Relaxed point defects in ScNiEr (Pmc21)

Each is one defect in a periodic cell, named by the atoms that it adds and removes. Nearby atoms may have rearranged, and its site needn't be the most stable one. Unless it was free, the lattice is the bulk crystal's, which may come from another functional.

One interstitial H atom (Er8HNi8Sc8), relaxed in r2SCAN with the lattice free:
25
Lattice="-9.2197 0 0 13.8295 0.0039 6.532 -4.6099 8.1525 0.0048" pbc="T T T"
Sc -4.611 7.345 0.052
Sc -9.221 7.382 0.05
Sc -4.611 2.598 0.84
Sc -0.002 2.6 0.912
Ni -4.611 5.249 1.575
Ni -0.002 5.273 1.567
Ni -2.311 1.309 1.703
Ni 2.308 1.309 1.703
Er -6.927 6.829 2.282
Er -2.296 6.829 2.282
Er -2.355 3.441 3.105
Er 2.352 3.441 3.105
Sc -0.002 0.674 3.33
Sc 4.608 0.683 3.281
Sc -0.002 5.412 4.145
Sc 4.608 5.498 4.148
Ni -0.002 2.824 4.82
Ni 4.608 2.788 4.842
Ni -2.317 6.754 4.974
Ni 2.314 6.754 4.974
Er 2.356 1.23 5.541
Er 6.861 1.23 5.541
H 9.218 1.248 5.512
Er 2.316 4.629 6.379
Er 6.901 4.629 6.379
